Relaxed structures: amorphous Si62Mg17Y11Al10 oxynitride with 56% N

A learned potential made each cell by melting and quenching, and DFT then relaxed it at 0 K.

A cell of the glass, with its volume free (Al4Mg8N33O26Si27Y5), relaxed in r2SCAN+rVV10:
103
Lattice="10.6887 0 0 0 10.6887 0 0 0 10.6887" pbc="T T T"
Y 6.895 3.695 0.182
O 8.092 1.851 0.273
O 4.781 0.407 0.372
O 0.76 10.592 0.703
Mg 2.861 10.544 0.752
Y 6.821 0.24 1.155
N 6.931 8.427 1.222
Si 10.47 3.543 1.316
O 8.959 4.161 1.307
N 3.637 4.619 1.407
Al 5.013 5.864 1.409
Si 10.638 6.775 1.448
N 0.747 5.097 1.46
O 6.6 5.214 1.825
O 9.132 9.565 1.856
Si 0.059 9.774 1.87
O 6.376 2.447 2.075
N 0.829 8.189 2.121
Si 2.261 4.893 2.345
Si 8.28 8.16 2.27
O 0.12 2.415 2.433
Mg 4.203 2.862 2.409
N 9.217 6.74 2.406
Al 8.225 5.209 2.55
O 4.871 7.279 2.488
Si 5.972 8.533 2.646
O 3.163 1.038 2.761
N 5.382 10.075 2.886
Al 1.383 1.464 3.274
O 2.19 3.462 3.284
N 0.613 10.425 3.385
O 2.286 6.039 3.477
Si 6.804 2.964 3.606
Si 1.389 8.917 3.621
O 3.034 9.329 3.633
N 7.314 8.237 3.704
Si 4.085 10.653 3.735
Mg 3.546 7.424 3.786
N 8.129 4.017 3.962
N 5.172 3.41 4.124
N 6.88 1.637 4.718
Si 1.644 3.389 4.92
O 0.147 4.219 4.862
Mg 1.031 6.014 5.1
N 1.282 8.095 5.054
N 1.561 1.746 5.173
Si 5.324 2.144 5.285
Si 9.254 3.713 5.268
Si 7.767 8.789 5.274
N 8.756 10.161 5.251
N 4.389 0.684 5.353
Si 8.102 0.951 5.686
O 2.592 4.405 5.664
Y 4.714 5.003 5.701
N 4.071 7.316 5.694
Y 0.105 0.115 5.799
N 9.307 2.132 5.894
O 8.709 7.566 5.915
Si 2.529 7.862 6.203
N 6.325 9.069 6.233
N 6.422 6.29 6.488
N 8.845 4.779 6.601
Si 5.477 7.672 6.643
N 5.479 2.973 6.773
Si 8.061 6.336 6.776
Al 5.686 10.683 6.843
Mg 2.888 1.188 6.864
O 1.869 6.49 6.872
N 2.712 9.163 7.223
N 7.371 0.722 7.306
Mg 7.518 2.879 7.393
O 0.912 0.069 8.032
O 3.029 2.917 7.987
Si 4.594 3.369 8.16
O 4.686 5.042 8.161
N 4.492 0.224 8.279
Si 9.417 4.869 8.313
Si 1.353 6.368 8.436
N 4.917 7.895 8.389
N 8.641 6.468 8.466
N 0.523 7.916 8.49
Si 1.525 9.287 8.512
Si 3.852 9.323 8.549
N 0.371 5.013 8.639
Si 8.119 10.572 8.646
O 8.884 9.098 8.659
N 8.478 3.614 9.044
O 9.381 0.902 9.061
Si 4.289 6.362 9.122
Si 9.648 7.713 9.102
N 2.677 6.143 9.448
N 5.191 2.737 9.608
Si 4.348 1.25 9.737
O 6.982 10.195 9.729
Mg 0.84 0.975 9.809
N 2.688 9.356 9.772
Si 9.214 2.332 9.886
Y 2.052 3.925 9.89
Mg 6.503 8.173 9.95
O 2.747 1.561 10.203
O 5.338 6.324 10.4
N 0.059 2.761 10.485
O 9.995 7.319 10.686

A cell of the glass, with its volume free (Al4Mg7N33O25Si27Y5), relaxed in r2SCAN+rVV10:
101
Lattice="10.6576 0 0 0 10.6576 0 0 0 10.6576" pbc="T T T"
O 8.736 2.209 0.108
N 0.21 9.722 0.122
O 0.888 1.828 0.204
Y 4.109 3.827 0.389
Si 1.353 0.296 0.532
Mg 9.683 3.794 0.485
O 2.359 5.298 0.535
Si 6.001 7.291 0.674
Al 7.2 2.56 0.828
Mg 3.067 7.24 0.817
N 6.352 1.007 1.123
N 9.541 7.466 1.1
N 4.764 8.387 1.146
O 8.526 10.09 1.288
Y 4.447 0.032 1.438
Si 9.866 9.138 1.391
O 2.136 0.434 1.955
O 1.975 8.19 1.973
O 3.255 2.732 2.111
Si 7.26 0.095 2.167
N 10.231 4.728 2.166
O 7.511 3.378 2.352
Si 9.848 6.401 2.367
N 6.543 6.998 2.362
Y 1.821 4.445 2.824
Si 5.442 8.308 2.761
O 10.565 9.636 2.784
Si 2.545 1.628 3.125
N 6.237 9.749 3.053
Si 1.114 8.567 3.241
O 3.693 5.218 3.421
O 7.919 0.968 3.467
N 0.085 7.248 3.565
Si 7.504 2.582 3.761
Si 9.697 4.42 3.847
N 8.744 5.889 3.805
N 1.306 2.445 3.879
Si 7.139 6.51 3.911
N 4.463 7.781 4.006
N 3.573 0.753 4.141
Si 4.444 6.114 4.524
O 6.164 2.731 4.608
O 8.003 7.952 4.648
N 1.965 9.007 4.624
N 8.748 3.301 4.695
O 0.4 4.752 4.658
Si 9.539 7.199 4.802
Mg 7.438 9.883 4.753
N 6.057 5.736 4.951
Si 3.338 8.147 5.231
Si 2.662 10.461 5.27
Mg 4.991 1.535 5.463
Si 1.216 2.326 5.567
N 3.325 6.539 5.89
Mg 1.311 5.772 6.024
N 1.569 0.738 6.142
Mg 6.179 4.047 6.202
N 10.317 7.133 6.225
N 3.773 9.467 6.226
N 6.332 0.027 6.295
O 2.064 3.624 6.308
O 10.477 2.427 6.404
Si 9.007 3.073 6.403
O 9.134 10.501 6.394
Si 7.805 0.476 7.139
N 4.644 2.938 7.128
Al 0.136 0.071 7.162
N 7.803 2.204 7.171
O 9.172 4.515 7.197
Si 5.144 9.791 7.168
Si 3.114 3.408 7.583
Si 10.193 7.746 7.774
O 6.303 5.111 8.002
Y 4.649 6.521 7.976
N 0.603 9.095 8.011
N 5.755 8.484 8.056
O 4.469 0.285 8.231
O 2.947 4.874 8.497
N 8.678 8.017 8.502
O 10.486 1.112 8.642
N 2.334 2.222 8.605
Y 6.066 1.92 8.732
Si 9.69 4.953 8.681
N 0.012 6.375 8.796
Si 7.247 8.857 8.82
N 7.551 10.566 8.768
Si 3.293 0.918 9.17
Si 0.743 2.329 9.256
N 0.232 3.937 9.405
Si 1.383 9.015 9.502
Si 6.678 4.975 9.611
Al 1.559 5.592 9.568
O 2.195 7.572 9.715
N 8.397 5.26 9.849
Mg 9.091 0.477 10.03
N 2.447 10.345 9.974
Al 8.818 7.074 10.08
O 4.179 1.635 10.337
N 6.209 3.497 10.272
N 5.465 6.025 10.345
O 7.18 8.08 10.415

A cell of the glass, with its volume free (Al5Mg7N32O26Si26Y5), relaxed in r2SCAN+rVV10:
101
Lattice="10.6397 0 0 0 10.6397 0 0 0 10.6397" pbc="T T T"
O 3.779 8.323 0.034
Si 7.448 6.952 0.295
Mg 10.449 8.889 0.325
O 1.792 10.174 0.251
N 3.099 2.636 0.387
Si 8.568 0.413 0.524
Al 5.716 2.014 0.748
Si 0.959 6.194 0.66
Si 2.551 8.943 0.943
O 4.928 0.399 0.989
N 2.361 5.31 0.977
O 6.644 8.147 1.032
O 4.793 5.766 1.06
N 1.307 7.802 1.111
N 7.402 1.333 1.344
Si 2.363 3.621 1.53
Si 9.077 4.839 1.542
N 7.594 5.73 1.495
O 9.537 10.149 1.512
N 10.378 5.821 1.795
N 0.945 2.849 1.943
Al 6.038 4.99 2.031
Si 3.54 5.671 2.197
N 5.953 3.161 2.256
O 3.301 9.518 2.32
Si 4.447 0.014 2.553
Si 7.47 2.301 2.697
N 8.852 3.531 2.816
N 3.427 4.073 2.836
Mg 0.815 7.24 3.018
O 3.059 6.892 3.17
Y 6.925 7.707 3.183
Si 10.614 2.957 3.305
O 5.749 9.878 3.283
N 3.926 1.378 3.392
Si 4.586 2.958 3.408
O 5.506 5.922 3.426
Mg 9.899 10.257 3.48
O 0.015 1.428 3.923
O 0.881 9.152 3.938
Mg 2.027 1.289 4.207
N 7.178 1.467 4.237
N 8.211 9.266 4.203
N 0.204 4.183 4.518
Si 6.94 10.352 4.455
Al 9.035 4.66 4.562
O 8.16 6.222 4.574
N 5.314 3.558 4.818
Al 3.701 6.908 4.816
N 0.512 6.794 5.003
Mg 6.339 5.436 5.194
Si 6.635 2.645 5.422
O 2.881 5.417 5.43
O 5.371 7.391 5.378
Si 1.002 8.364 5.367
Si 1.14 5.293 5.461
Mg 8.967 7.881 5.649
N 7.957 3.719 5.741
O 2.731 8.199 5.772
N 6.188 9.977 5.95
O 2.359 2.205 5.987
N 10.629 9.032 6.517
Y 3.934 3.776 6.625
Si 5.951 8.42 6.605
N 3.494 10.578 6.824
N 5.856 2.188 6.895
Al 5.25 0.439 6.995
O 1.026 4.974 7.056
Si 2.449 1.181 7.247
Si 3.302 8.956 7.235
N 6.238 5.125 7.311
N 7.428 7.867 7.284
Si 7.774 4.182 7.377
N 4.739 8.311 7.849
O 1.119 0.556 7.929
Si 0.656 9.588 7.937
N 8.658 5.511 8.081
Si 7.121 6.377 8.057
O 2.055 8.735 8.245
O 3.287 2.023 8.377
Si 6.417 2.131 8.541
N 7.99 2.849 8.472
Si 1.288 4.575 8.624
O 5.958 0.51 8.68
Mg 8.553 8.893 8.741
N 3.07 4.529 8.797
N 0.377 3.215 8.991
O 10.298 9.473 9.154
Si 9.434 2.877 9.48
Si 9.552 5.853 9.494
Si 3.738 3.095 9.585
N 0.612 5.898 9.591
O 6.42 6.623 9.604
N 5.456 2.891 9.742
Y 4.069 6.393 9.684
O 7.781 10.023 10.136
N 8.905 7.279 10.16
Y 5.617 9.514 10.152
N 9.537 1.516 10.377
Y 1.107 1.496 10.541
O 9.118 4.386 10.495

A cell of the glass, with its volume free (Al4Mg7N32O25Si27Y4), relaxed in r2SCAN+rVV10:
99
Lattice="10.592 0 0 0 10.592 0 0 0 10.592" pbc="T T T"
Si 4.135 7.65 0.079
N 3.228 9.151 0.053
Mg 1.178 9.067 0.368
Si 6.561 9.438 0.443
O 1.391 2.316 0.725
N 3.093 6.497 0.75
Si 2.975 2.788 0.835
O 10.35 7.845 0.85
N 5.584 8.079 0.898
O 3.691 1.26 0.96
Si 0.471 1.015 1.087
O 8.745 3.752 1.058
O 5.505 5.254 1.091
Al 6.767 6.555 1.113
Si 8.359 2.177 1.233
O 6.851 2.197 1.846
Si 4.002 5.505 1.805
O 7.227 9.874 1.856
N 9.702 1.456 2.027
N 3.21 3.967 2.044
N 1.31 10.526 2.179
Y 3.6 9.249 2.418
Y 10.004 6.458 2.693
N 7.563 6.634 2.742
N 4.042 6.549 3.235
N 1.735 8.246 3.229
O 9.697 8.619 3.426
Si 0.527 9.385 3.355
Si 10.1 1.882 3.643
Al 2.148 3.995 3.571
Si 1.84 0.911 3.663
N 1.138 2.451 3.662
Mg 6.905 2.523 3.719
Y 7.504 8.905 3.716
N 3.378 0.433 3.934
N 1.234 5.62 3.876
Si 2.398 6.849 3.876
Si 7.121 5.613 4.035
N 5.178 9.016 4.144
O 6.215 4.264 4.2
N 0.504 0.112 4.542
N 8.761 2.167 4.511
O 8.7 5.196 4.478
Si 4.816 7.377 4.587
O 5.856 1.162 4.728
Si 4.687 10.524 4.788
O 3.141 4.177 4.982
N 6.344 6.726 5.191
N 3.221 7.379 5.39
O 7.667 10.351 5.831
Mg 4.736 3.747 5.876
Al 8.708 1.283 6.062
Si 9.144 5.055 6.074
O 9.559 6.668 6.241
Si 6.387 0.694 6.324
Y 1.789 5.125 6.304
Si 0.544 10.551 6.309
N 10.439 4.074 6.435
Si 2.6 8.409 6.64
O 10.121 9.279 6.556
N 4.873 10.501 6.557
N 2.186 10.1 6.688
Si 6.525 6.063 6.822
N 7.668 4.766 6.942
N 3.579 2.368 7.035
O 1.25 7.512 6.982
N 10.295 1.243 7.062
N 7.219 1.925 7.086
Si 3.488 0.652 7.246
Si 10.24 7.789 7.178
N 5.029 5.409 7.251
Si 10.47 2.892 7.666
O 7.052 7.318 7.735
O 3.719 8.096 7.766
Si 7.573 3.329 8.009
Si 4.023 6.497 8.032
O 2.624 5.726 8.283
O 1.331 3.047 8.429
Si 2.918 2.561 8.602
N 9.149 3.263 8.691
N 9.666 7.738 8.751
N 3.198 0.837 8.949
Si 7.9 7.703 9.067
O 6.496 3.446 9.238
O 4.824 6.733 9.44
Mg 9.023 0.01 9.504
Mg 5.154 4.713 9.713
N 7.581 9.192 9.725
N 3.465 3.494 9.94
Al 9.227 4.399 10.134
Mg 2.026 5.21 10.088
Si 9.86 6.852 10.244
Si 3.833 0.118 10.309
N 8.08 6.409 10.283
O 5.496 0.049 10.419
O 0.173 0.085 10.383
O 8.102 1.39 10.434
N 0.087 5.424 10.396
Mg 6.202 1.922 10.544

A cell of the glass, with its volume free (Al4Mg8N33O26Si27Y5), relaxed in r2SCAN+rVV10:
103
Lattice="10.7058 0 0 0 10.7058 0 0 0 10.7058" pbc="T T T"
O 8.342 1.368 0.044
Si 5.002 1.004 0.171
O 5.566 4.708 0.224
Mg 3.788 5.496 0.225
N 8.14 3.981 0.263
O 2.054 4.509 0.424
Si 4.966 8.547 0.577
Mg 10.646 9.735 0.64
N 3.407 0.774 0.657
Si 0.918 5.667 0.707
Si 7.834 8.147 0.672
N 1.905 7.049 0.83
Si 8.908 2.67 0.934
O 10.462 2.965 0.951
Y 1.834 2.404 1.073
N 8.266 6.52 1.088
N 8.757 9.429 1.164
Si 2.635 10.107 1.254
O 5.787 1.844 1.367
O 6.258 8.035 1.552
N 3.778 8.908 1.844
Mg 6.153 5.721 1.925
N 1.204 10.444 2.036
Y 7.556 0.317 2.145
O 0.067 5.553 2.079
O 4.243 6.296 2.054
Si 2.938 7.305 2.188
O 8.596 2.18 2.454
Al 9.258 6.308 2.645
O 3.461 3.201 2.737
Al 5.244 2.822 2.866
Mg 10.248 3.542 3.095
N 0.999 2.105 3.305
O 6.389 4.172 3.316
Mg 5.57 8.622 3.44
Si 0.773 0.408 3.539
N 2.233 7.299 3.695
O 7.315 9.481 3.707
O 9.407 7.671 3.8
Si 2.231 3.13 3.908
N 9.048 4.963 3.85
O 5.542 1.573 4.03
O 1.441 4.462 4.317
N 10.052 10.274 4.296
Si 8.758 9.072 4.43
Si 7.537 4.773 4.496
O 6.83 6.378 4.521
O 4.376 5.636 4.89
Si 3.259 6.916 4.917
N 1.692 0.049 4.984
Y 0.325 6.259 5.016
O 3.035 2.478 5.15
N 4.705 8.066 5.325
Si 5.551 1.311 5.634
Si 5.609 6.565 5.579
Si 0.365 9.939 5.691
Si 2.721 1.046 5.869
N 4.253 0.217 6.056
N 7.079 0.836 6.098
N 7.621 4.207 6.107
N 8.349 8.938 6.119
N 0.559 8.34 6.202
N 2.453 6.465 6.324
O 5.11 2.609 6.578
Mg 3.772 4.938 6.747
Si 4.45 9.297 6.65
Si 7.341 10.099 6.864
Mg 7.969 2.407 6.996
N 5.74 5.987 7.147
O 10.555 10.595 7.103
Si 1.904 7.827 7.164
N 2.001 1.6 7.347
O 10.034 6.162 7.32
Si 7.021 4.895 7.522
N 3.057 9.016 7.579
N 5.894 9.306 7.636
Y 9.629 8.393 7.853
O 1.049 4.304 8.056
Al 0.359 1.174 8.206
Si 4.98 2.763 8.229
O 9.437 1.991 8.334
Si 2.122 3.094 8.35
N 3.634 3.806 8.421
N 6.513 3.47 8.497
Si 0.379 5.753 8.492
N 7.883 10.503 8.532
N 1.323 7.205 8.669
Mg 5.932 7.072 8.836
Y 3.066 0.195 8.964
N 7.634 5.567 9.095
N 4.912 1.443 9.248
Si 6.605 9.606 9.249
Si 8.938 0.781 9.359
O 1.469 2.104 9.545
O 10.402 0.064 9.625
N 7.356 8.183 9.746
Al 2.49 7.823 9.95
Si 6.796 4.252 9.982
N 10.432 5.658 10.1
N 4.341 7.512 10.09
Si 8.774 5.524 10.45
O 2.049 9.494 10.45
N 5.662 10.077 10.666

A cell of the glass, with its volume free (Al5Mg7N31O24Si25Y4), relaxed in r2SCAN+rVV10:
96
Lattice="10.414 0 0 0 10.414 0 0 0 10.414" pbc="T T T"
Y 8.232 1.448 0.031
Si 0.122 3.493 0.114
Y 0.745 9.497 0.244
N 1.474 2.426 0.302
Si 5.223 3.706 0.306
Si 6.535 6.461 0.285
N 5.176 5.42 0.749
N 8.018 5.621 0.653
N 3.873 7.921 0.697
N 6.61 2.982 0.943
N 2.739 0.133 1.05
O 4.075 2.73 1.123
O 9.254 3.243 1.076
N 10.304 7.738 1.21
Si 6.783 9.53 1.175
Si 2.691 1.786 1.268
Si 7.797 4.092 1.437
Al 0.768 6.177 1.366
N 6.889 7.822 1.401
Si 4.036 6.409 1.555
Si 3.826 9.404 1.61
O 2.496 5.803 1.721
Al 8.64 7.204 1.705
O 5.322 10.123 1.768
N 7.936 0.086 2.03
O 0.179 5.061 2.694
O 2.248 2.241 2.811
Mg 2.007 4.249 3.024
O 4.577 6.698 3.033
Y 5.684 1.904 3.061
N 7.76 4.232 3.072
O 3.471 8.964 3.158
Si 9.137 5.077 3.546
N 8.654 6.764 3.54
Si 8.451 0.337 3.631
Mg 6.325 7.188 3.682
O 9.51 1.537 3.81
O 5.194 3.69 4.102
Mg 2.897 7.216 4.102
O 0.654 8.165 4.291
N 3.989 0.89 4.385
Si 2.419 1.531 4.362
N 2.947 5.234 4.468
O 7.085 0.816 4.594
Si 9.437 7.833 4.621
Si 4.143 9.608 4.617
O 1.314 0.331 4.67
N 8.577 9.327 4.663
N 5.697 8.889 4.924
Mg 7.1 4.083 5.034
N 9.343 4.312 5.037
Al 10.138 2.592 5.072
Si 4.545 4.842 5.051
N 1.63 2.843 5.177
O 5.817 5.901 5.321
Si 1.36 9.254 5.347
Si 7.06 9.752 5.497
N 2.98 8.833 5.633
Si 2.26 4.339 5.775
N 9.481 6.985 6.12
O 1.004 5.145 6.36
Si 9.775 5.285 6.356
O 6.286 3.262 6.505
O 9.522 2.077 6.649
N 3.81 4.434 6.583
N 0.557 9.212 6.857
Y 5.857 7.408 7.116
N 7.107 9.497 7.201
Si 10.264 7.789 7.432
Mg 10.386 0.59 7.616
N 8.939 4.724 7.683
Mg 2.713 9.662 7.66
Si 6.022 2.606 7.925
Si 8.912 3.053 7.903
O 5.133 1.219 7.981
O 1.849 1.028 8.2
O 0.695 6.631 8.222
Si 3.775 4.518 8.269
N 4.479 8.711 8.343
N 2.172 3.899 8.494
Al 5.705 10.085 8.474
N 7.56 2.34 8.59
O 9.107 7.893 8.609
Al 8.168 9.356 8.749
Si 1.505 2.406 8.939
N 10.185 2.674 9.044
N 5.063 3.695 9.009
Si 1.582 5.48 8.964
N 3.223 6.105 8.969
O 6.571 6.794 9.111
Mg 9.016 5.978 9.275
O 2.056 8.59 9.264
O 9.562 10.346 9.3
Si 3.499 7.807 9.4
N 6.877 9.948 9.935
N 0.494 5.137 10.276
